Relaxed point defects in Mg3SiTe (P63mc)

Each is one defect in a periodic cell, named by the atoms that it adds and removes. Nearby atoms may have rearranged, and its site needn't be the most stable one. Unless it was free, the lattice is the bulk crystal's, which may come from another functional.

One interstitial H atom (HMg48Si16Te16, charge +1), loosely relaxed in r2SCAN+rVV10:
81
Lattice="9.0578 0 0 4.5289 7.8443 0 0 0 28.9524" pbc="T T T"
Te 4.493 2.587 1.724
Te 9.024 2.588 1.724
Te 6.759 6.511 1.723
Te 11.288 6.51 1.725
Mg 2.233 1.285 2.645
Mg 6.762 1.285 2.644
Mg 4.498 5.206 2.644
Mg 9.027 5.207 2.644
Mg 4.509 2.602 4.578
Mg 9.038 2.602 4.579
Mg 6.774 6.524 4.578
Mg 11.303 6.524 4.578
Si 2.247 1.296 5.42
Si 6.776 1.296 5.418
Si 4.511 5.218 5.418
Si 9.041 5.218 5.419
Mg 6.778 3.91 6.341
Mg 11.307 3.911 6.342
Mg 9.043 7.832 6.342
Mg 13.571 7.832 6.341
Mg 2.265 1.309 8.147
Mg 6.793 1.309 8.144
Mg 4.529 5.231 8.144
Mg 9.058 5.231 8.145
Si 0 0.001 9.079
Si 4.531 0.001 9.081
Si 2.266 3.924 9.081
Si 6.795 3.923 9.077
Mg 4.534 2.617 9.91
Mg 9.061 2.617 9.908
Mg 6.797 6.538 9.908
Mg 11.326 6.539 9.91
Mg 0.015 0.012 11.84
Mg 4.543 0.014 11.843
Mg 2.28 3.932 11.843
Mg 6.809 3.935 11.838
Te 4.551 2.631 12.777
Te 9.076 2.628 12.774
Te 6.811 6.552 12.774
Te 11.34 6.551 12.781
Te 2.276 1.325 16.132
Te 8.995 5.199 16.11
Te 6.794 1.314 16.186
Te 4.522 5.246 16.187
Mg 11.252 6.509 16.85
Mg 4.52 2.62 17.032
Mg 9.076 2.594 17.037
Mg 6.78 6.573 17.034
Mg 8.999 5.197 18.92
Mg 2.271 1.314 18.966
Mg 6.777 1.403 19.001
Mg 4.605 5.173 19
H 12.365 7.125 19.009
Si 4.537 2.627 19.871
Si 9.07 2.625 19.87
Si 6.806 6.548 19.872
Si 11.251 6.503 19.9
Mg 4.486 0.078 20.824
Mg 2.304 3.857 20.824
Mg 0.108 0.067 20.885
Mg 6.822 3.943 20.853
Mg 4.557 2.632 22.643
Mg 9.064 2.641 22.646
Mg 6.821 6.528 22.646
Mg 11.375 6.566 22.679
Si 4.557 0.004 23.525
Si 2.282 3.945 23.526
Si 0.025 0.014 23.559
Si 6.809 3.931 23.559
Mg 2.288 1.323 24.399
Mg 6.809 1.326 24.429
Mg 4.552 5.236 24.429
Mg 9.073 5.239 24.418
Mg 6.793 3.918 26.381
Mg 11.321 3.926 26.361
Mg 4.529 7.841 26.382
Mg 9.063 7.837 26.361
Te 2.268 1.305 27.226
Te 9.054 5.224 27.247
Te 6.786 1.299 27.255
Te 4.521 5.22 27.255

One interstitial H atom (HMg48Si16Te16, atomic moments summing to 0.2 μB), relaxed in r2SCAN+rVV10:
81
Lattice="9.0578 0 0 4.5289 7.8443 0 0 0 28.9524" pbc="T T T"
Te 4.49 2.583 1.726
Te 9.02 2.584 1.726
Te 6.755 6.506 1.726
Te 11.283 6.505 1.727
Mg 2.23 1.281 2.634
Mg 6.759 1.281 2.633
Mg 4.495 5.203 2.633
Mg 9.023 5.203 2.634
Mg 4.507 2.6 4.571
Mg 9.036 2.6 4.571
Mg 6.771 6.522 4.571
Mg 11.3 6.522 4.571
Si 2.244 1.293 5.417
Si 6.773 1.293 5.416
Si 4.509 5.215 5.416
Si 9.038 5.215 5.417
Mg 6.775 3.908 6.342
Mg 11.304 3.908 6.342
Mg 9.04 7.83 6.342
Mg 13.568 7.83 6.342
Mg 2.261 1.306 8.143
Mg 6.79 1.306 8.143
Mg 4.525 5.228 8.143
Mg 9.054 5.228 8.143
Si 6.791 3.921 9.071
Si 11.32 3.921 9.072
Si 9.056 7.843 9.072
Si 13.584 7.842 9.071
Mg 4.529 2.614 9.915
Mg 9.058 2.614 9.915
Mg 6.793 6.536 9.914
Mg 11.322 6.536 9.916
Mg 0.011 0.012 11.848
Mg 4.54 0.012 11.849
Mg 2.276 3.933 11.849
Mg 6.806 3.934 11.848
Te 4.546 2.631 12.764
Te 9.073 2.63 12.763
Te 6.808 6.553 12.762
Te 11.338 6.553 12.767
Te 2.263 1.32 16.188
Te 6.791 1.309 16.207
Te 4.507 5.239 16.198
Te 8.997 5.216 16.203
Mg 11.262 6.516 17.039
Mg 4.523 2.623 17.105
Mg 9.057 2.602 17.114
Mg 6.755 6.559 17.116
Mg 2.259 1.311 19.03
Mg 6.79 1.346 19.042
Mg 4.557 5.244 19.031
Mg 8.997 5.224 19.053
H 12.758 7.152 19.201
Si 11.279 6.546 19.844
Si 4.522 2.626 19.881
Si 9.058 2.619 19.889
Si 6.787 6.547 19.892
Mg 0.067 0.039 20.812
Mg 4.501 0 20.8
Mg 6.8 3.941 20.823
Mg 11.317 3.925 20.792
Mg 4.54 2.622 22.603
Mg 9.068 2.635 22.609
Mg 6.816 6.537 22.61
Mg 11.34 6.558 22.586
Si 0.018 0.01 23.528
Si 4.552 0.015 23.528
Si 2.282 3.943 23.52
Si 6.808 3.931 23.541
Mg 2.284 1.322 24.365
Mg 6.808 1.317 24.38
Mg 4.542 5.241 24.375
Mg 9.077 5.246 24.367
Mg 4.535 0.007 26.309
Mg 2.267 3.927 26.303
Mg 6.799 3.921 26.316
Mg 4.535 7.842 26.309
Te 2.264 1.31 27.218
Te 6.798 1.301 27.229
Te 4.527 5.223 27.224
Te 9.059 5.232 27.218

One interstitial H atom (HMg108Si36Te36, charge -1), relaxed in r2SCAN+rVV10:
181
Lattice="13.5867 0 0 6.7934 11.7665 0 0 0 28.9524" pbc="T T T"
Te 9.037 2.604 1.722
Te 13.569 2.601 1.724
Te 6.774 6.52 1.726
Te 11.304 6.527 1.724
Te 15.832 6.518 1.73
Te 9.038 10.448 1.726
Te 13.563 10.447 1.73
Te 18.092 10.443 1.732
Te 4.508 2.599 1.796
Mg 11.303 1.299 2.647
Mg 6.779 9.136 2.649
Mg 2.247 1.297 2.672
Mg 6.775 1.298 2.669
Mg 4.512 5.211 2.672
Mg 9.043 5.219 2.653
Mg 13.565 5.215 2.655
Mg 11.301 9.14 2.658
Mg 15.823 9.134 2.652
Mg 9.047 2.606 4.584
Mg 13.575 2.604 4.587
Mg 6.78 6.527 4.587
Mg 11.311 6.532 4.584
Mg 15.84 6.52 4.59
Mg 18.101 10.449 4.586
Mg 9.046 10.458 4.59
Mg 13.567 10.458 4.591
Mg 4.521 2.606 4.756
Si 2.206 1.277 5.408
Si 6.834 1.28 5.4
Si 11.311 1.299 5.417
Si 9.047 5.222 5.418
Si 13.578 5.215 5.419
Si 4.523 5.27 5.404
Si 6.782 9.143 5.419
Si 15.834 9.14 5.422
Si 11.307 9.156 5.422
Mg 11.312 3.919 6.338
Mg 9.052 7.836 6.338
Mg 13.571 7.835 6.339
Mg 18.107 7.833 6.344
Mg 15.839 11.764 6.343
Mg 20.37 11.761 6.342
Mg 4.518 0.082 6.385
Mg 2.313 3.877 6.373
Mg 6.737 3.885 6.363
H 4.507 2.541 7.191
Mg 2.321 1.338 8.113
Mg 6.728 1.339 8.107
Mg 11.319 1.302 8.146
Mg 4.526 5.171 8.113
Mg 9.052 5.227 8.14
Mg 13.588 5.224 8.14
Mg 6.787 9.154 8.146
Mg 11.318 9.159 8.141
Mg 15.852 9.154 8.145
Si 9.053 0.005 9.069
Si 13.585 0.001 9.07
Si 6.821 3.939 9.074
Si 11.32 3.922 9.07
Si 15.811 3.941 9.086
Si 4.53 7.839 9.07
Si 9.054 7.843 9.07
Si 13.591 7.847 9.067
Si 11.317 11.713 9.097
Mg 4.522 2.606 9.755
Mg 9.051 2.615 9.895
Mg 13.59 2.614 9.897
Mg 6.791 6.532 9.896
Mg 11.324 6.539 9.898
Mg 15.857 6.534 9.898
Mg 9.057 10.462 9.901
Mg 13.587 10.467 9.899
Mg 18.115 10.461 9.903
Mg 4.533 0.003 11.825
Mg 9.068 0.009 11.83
Mg 13.588 0.004 11.832
Mg 2.273 3.924 11.819
Mg 6.792 3.923 11.813
Mg 11.328 3.923 11.835
Mg 4.538 7.853 11.831
Mg 9.059 7.852 11.836
Mg 13.602 7.854 11.835
Te 4.536 2.619 12.709
Te 9.061 2.624 12.762
Te 13.594 2.619 12.764
Te 6.799 6.538 12.762
Te 11.332 6.545 12.756
Te 15.864 6.542 12.762
Te 9.06 10.467 12.767
Te 13.599 10.469 12.764
Te 18.12 10.465 12.769
Te 2.285 1.323 16.191
Te 6.817 1.323 16.191
Te 11.344 1.323 16.192
Te 4.551 5.246 16.19
Te 9.08 5.246 16.191
Te 13.608 5.245 16.191
Te 6.815 9.167 16.192
Te 11.344 9.167 16.191
Te 15.873 9.167 16.192
Mg 4.549 2.629 17.094
Mg 9.078 2.629 17.097
Mg 13.607 2.629 17.096
Mg 6.813 6.551 17.097
Mg 11.342 6.551 17.098
Mg 15.872 6.551 17.097
Mg 9.078 10.474 17.096
Mg 13.607 10.474 17.096
Mg 18.136 10.474 17.097
Mg 2.278 1.317 19.036
Mg 6.806 1.317 19.036
Mg 11.335 1.317 19.037
Mg 4.542 5.238 19.036
Mg 9.071 5.239 19.037
Mg 13.6 5.239 19.037
Mg 6.806 9.161 19.038
Mg 11.335 9.161 19.037
Mg 15.864 9.161 19.037
Si 4.541 2.623 19.887
Si 9.069 2.623 19.888
Si 13.599 2.623 19.887
Si 6.805 6.545 19.888
Si 11.334 6.545 19.888
Si 15.863 6.545 19.888
Si 9.069 10.468 19.887
Si 13.598 10.468 19.887
Si 18.127 10.467 19.888
Mg 0.009 0.007 20.812
Mg 4.538 0.007 20.812
Mg 9.067 0.007 20.812
Mg 2.274 3.929 20.812
Mg 6.802 3.929 20.812
Mg 11.332 3.929 20.812
Mg 4.538 7.851 20.812
Mg 9.067 7.851 20.812
Mg 13.596 7.851 20.812
Mg 4.527 2.612 22.615
Mg 9.056 2.612 22.615
Mg 13.585 2.612 22.615
Mg 6.791 6.534 22.615
Mg 11.32 6.535 22.615
Mg 15.85 6.534 22.615
Mg 9.056 10.457 22.615
Mg 13.585 10.457 22.615
Mg 18.114 10.457 22.615
Si 6.789 3.918 23.542
Si 11.318 3.918 23.541
Si 15.848 3.918 23.542
Si 9.054 7.841 23.541
Si 13.583 7.841 23.542
Si 18.112 7.84 23.542
Si 11.318 11.763 23.542
Si 15.847 11.763 23.542
Si 20.376 11.763 23.542
Mg 2.259 1.303 24.392
Mg 6.787 1.303 24.392
Mg 11.316 1.302 24.39
Mg 4.523 5.224 24.392
Mg 9.052 5.225 24.39
Mg 13.581 5.225 24.39
Mg 6.787 9.147 24.39
Mg 11.316 9.147 24.39
Mg 15.845 9.147 24.39
Mg 6.779 3.909 26.328
Mg 11.308 3.909 26.326
Mg 15.837 3.909 26.328
Mg 9.043 7.832 26.326
Mg 13.572 7.832 26.326
Mg 18.101 7.83 26.327
Mg 11.308 11.754 26.328
Mg 15.835 11.754 26.327
Mg 20.367 11.755 26.327
Te 2.249 1.294 27.241
Te 6.777 1.294 27.242
Te 11.306 1.293 27.239
Te 4.513 5.215 27.242
Te 9.042 5.216 27.237
Te 13.57 5.216 27.239
Te 6.777 9.138 27.239
Te 11.306 9.137 27.238
Te 15.835 9.138 27.239
